Relaxed crystal structures

BaLa2Ti3O10 (Cmcm), relaxed in r2SCAN:
{"group": "Cmcm", "cell": {"a": 3.914, "b": 28.368, "c": 7.679}, "sites": [["Ba", "4c", 0, 0.2589, 0.25], ["La", "4c", 0, 0.4266, 0.25], ["La", "4c", 0, 0.579, 0.25], ["Ti", "4a", 0, 0, 0], ["Ti", "8f", 0, 0.1474, 0.5039], ["O", "4b", 0, 0.5, 0], ["O", "4c", 0, 0.1456, 0.25], ["O", "4c", 0, 0.875, 0.25], ["O", "4c", 0, 0.9865, 0.25], ["O", "8f", 0, 0.0669, 0.0424], ["O", "8f", 0, 0.2081, 0.5433], ["O", "8f", 0, 0.367, 0.0064]]}

CsBa2Nb3O10 (P4/mmm), relaxed in r2SCAN:
{"group": "P4/mmm", "cell": {"a": 3.977, "c": 15.78}, "sites": [["Cs", "1d", 0.5, 0.5, 0.5], ["Ba", "2h", 0.5, 0.5, 0.1434], ["Nb", "1a", 0, 0, 0], ["Nb", "2g", 0, 0, 0.29], ["O", "2f", 0, 0.5, 0], ["O", "2g", 0, 0, 0.1245], ["O", "4i", 0, 0.5, 0.2652], ["O", "2g", 0, 0, 0.401]]}

RbBa2Nb3O10 (P4/mmm), relaxed in r2SCAN:
{"group": "P4/mmm", "cell": {"a": 3.964, "c": 15.646}, "sites": [["Rb", "1d", 0.5, 0.5, 0.5], ["Ba", "2h", 0.5, 0.5, 0.1452], ["Nb", "1a", 0, 0, 0], ["Nb", "2g", 0, 0, 0.2943], ["O", "2f", 0, 0.5, 0], ["O", "2g", 0, 0, 0.1257], ["O", "4i", 0, 0.5, 0.2688], ["O", "2g", 0, 0, 0.4063]]}

RbBa2Nb3O10 (Cmcm), relaxed in r2SCAN:
{"group": "Cmcm", "cell": {"a": 3.982, "b": 31.37, "c": 7.949}, "sites": [["Rb", "4c", 0, 0.2649, 0.25], ["Ba", "4c", 0, 0.4281, 0.25], ["Ba", "4c", 0, 0.5723, 0.25], ["Nb", "4a", 0, 0, 0], ["Nb", "8f", 0, 0.1457, 0.5002], ["O", "4b", 0, 0.5, 0], ["O", "4c", 0, 0.1341, 0.25], ["O", "4c", 0, 0.8675, 0.25], ["O", "4c", 0, 0.9996, 0.25], ["O", "8f", 0, 0.0626, 0.0017], ["O", "8f", 0, 0.2015, 0.5104], ["O", "8f", 0, 0.3667, 0.0013]]}

KBa2Nb3O10 (Cmcm), relaxed in r2SCAN:
{"group": "Cmcm", "cell": {"a": 3.977, "b": 30.798, "c": 7.931}, "sites": [["K", "4c", 0, 0.2639, 0.25], ["Ba", "4c", 0, 0.4268, 0.25], ["Ba", "4c", 0, 0.574, 0.25], ["Nb", "4a", 0, 0, 0], ["Nb", "8f", 0, 0.149, 0.5011], ["O", "4b", 0, 0.5, 0], ["O", "4c", 0, 0.1376, 0.25], ["O", "4c", 0, 0.8653, 0.25], ["O", "4c", 0, 0.9994, 0.25], ["O", "8f", 0, 0.0638, 0.0024], ["O", "8f", 0, 0.2057, 0.5156], ["O", "8f", 0, 0.3639, 0.0016]]}

NaBa2Nb3O10 (I-4m2), relaxed in r2SCAN:
{"group": "I-4m2", "cell": {"a": 3.97, "c": 30.2}, "sites": [["Na", "2c", 0, 0.5, 0.25], ["Ba", "4e", 0, 0, 0.425], ["Nb", "2a", 0, 0, 0], ["Nb", "4e", 0, 0, 0.1518], ["O", "4f", 0, 0.5, 0.0001], ["O", "4e", 0, 0, 0.0651], ["O", "4f", 0, 0.5, 0.1391], ["O", "4f", 0, 0.5, 0.8619], ["O", "4e", 0, 0, 0.2099]]}

KSr2Nb3O10 (Cmcm), relaxed in r2SCAN:
{"group": "Cmcm", "cell": {"a": 3.952, "b": 29.923, "c": 7.839}, "sites": [["K", "4c", 0, 0.2602, 0.25], ["Sr", "4c", 0, 0.4276, 0.25], ["Sr", "4c", 0, 0.5761, 0.25], ["Nb", "4a", 0, 0, 0], ["Nb", "8f", 0, 0.1455, 0.5035], ["O", "4b", 0, 0.5, 0], ["O", "4c", 0, 0.1389, 0.25], ["O", "4c", 0, 0.8743, 0.25], ["O", "4c", 0, 0.9903, 0.25], ["O", "8f", 0, 0.0647, 0.0296], ["O", "8f", 0, 0.2038, 0.5316], ["O", "8f", 0, 0.3683, 0.0039]]}

Ba3TiNb2O10 (Cmcm), relaxed in r2SCAN:
{"group": "Cmcm", "cell": {"a": 4.022, "b": 28.418, "c": 7.969}, "sites": [["Ba", "4c", 0, 0.2655, 0.25], ["Ba", "4c", 0, 0.4308, 0.25], ["Ba", "4c", 0, 0.5698, 0.25], ["Ti", "4a", 0, 0, 0], ["Nb", "8f", 0, 0.1467, 0.5008], ["O", "4b", 0, 0.5, 0], ["O", "4c", 0, 0.1457, 0.25], ["O", "4c", 0, 0.8628, 0.25], ["O", "4c", 0, 0.9993, 0.25], ["O", "8f", 0, 0.07, 0.0054], ["O", "8f", 0, 0.2109, 0.5309], ["O", "8f", 0, 0.3591, 0.0037]]}

Sr3TiNb2O10 (Cmcm), relaxed in r2SCAN:
{"group": "Cmcm", "cell": {"a": 3.969, "b": 27.289, "c": 7.78}, "sites": [["Sr", "4c", 0, 0.2576, 0.25], ["Sr", "4c", 0, 0.4304, 0.25], ["Sr", "4c", 0, 0.5691, 0.25], ["Ti", "4a", 0, 0, 0], ["Nb", "8f", 0, 0.1486, 0.5037], ["O", "4b", 0, 0.5, 0], ["O", "4c", 0, 0.1588, 0.25], ["O", "4c", 0, 0.8708, 0.25], ["O", "4c", 0, 0.9916, 0.25], ["O", "8f", 0, 0.0711, 0.0339], ["O", "8f", 0, 0.2143, 0.5585], ["O", "8f", 0, 0.36, 0.0024]]}

Sr3TiNb2O10 (Cmcm), relaxed in PBEsol:
{"group": "Cmcm", "cell": {"a": 3.956, "b": 27.112, "c": 7.744}, "sites": [["Sr", "4c", 0, 0.2573, 0.25], ["Sr", "4c", 0, 0.4303, 0.25], ["Sr", "4c", 0, 0.569, 0.25], ["Ti", "4a", 0, 0, 0], ["Nb", "8f", 0, 0.1486, 0.5036], ["O", "4b", 0, 0.5, 0], ["O", "4c", 0, 0.1598, 0.25], ["O", "4c", 0, 0.8714, 0.25], ["O", "4c", 0, 0.991, 0.25], ["O", "8f", 0, 0.0713, 0.0365], ["O", "8f", 0, 0.2148, 0.5606], ["O", "8f", 0, 0.3602, 0.0021]]}

SrLa2Ti3O10 (Cmcm), relaxed in r2SCAN:
{"group": "Cmcm", "cell": {"a": 3.901, "b": 27.704, "c": 7.618}, "sites": [["Sr", "4c", 0, 0.2569, 0.25], ["La", "4c", 0, 0.4249, 0.25], ["La", "4c", 0, 0.5819, 0.25], ["Ti", "4a", 0, 0, 0], ["Ti", "8f", 0, 0.1523, 0.5067], ["O", "4b", 0, 0.5, 0], ["O", "4c", 0, 0.1529, 0.25], ["O", "4c", 0, 0.8725, 0.25], ["O", "4c", 0, 0.9854, 0.25], ["O", "8f", 0, 0.0687, 0.0451], ["O", "8f", 0, 0.2137, 0.5538], ["O", "8f", 0, 0.3629, 0.0073]]}

Sr3GeNb2O10 (Cmcm), relaxed in r2SCAN:
{"group": "Cmcm", "cell": {"a": 3.952, "b": 27.035, "c": 7.753}, "sites": [["Sr", "4c", 0, 0.2578, 0.25], ["Sr", "4c", 0, 0.4321, 0.25], ["Sr", "4c", 0, 0.5665, 0.25], ["Ge", "4a", 0, 0, 0], ["Nb", "8f", 0, 0.1475, 0.504], ["O", "4b", 0, 0.5, 0], ["O", "4c", 0, 0.1568, 0.25], ["O", "4c", 0, 0.871, 0.25], ["O", "4c", 0, 0.9924, 0.25], ["O", "8f", 0, 0.0684, 0.0292], ["O", "8f", 0, 0.2139, 0.5567], ["O", "8f", 0, 0.3609, 0.0019]]}

CsBa2Ta3O10 (P4/mmm), relaxed in r2SCAN:
{"group": "P4/mmm", "cell": {"a": 3.963, "c": 15.901}, "sites": [["Cs", "1d", 0.5, 0.5, 0.5], ["Ba", "2h", 0.5, 0.5, 0.1434], ["Ta", "1a", 0, 0, 0], ["Ta", "2g", 0, 0, 0.2891], ["O", "2f", 0, 0.5, 0], ["O", "2g", 0, 0, 0.1239], ["O", "4i", 0, 0.5, 0.2642], ["O", "2g", 0, 0, 0.3999]]}
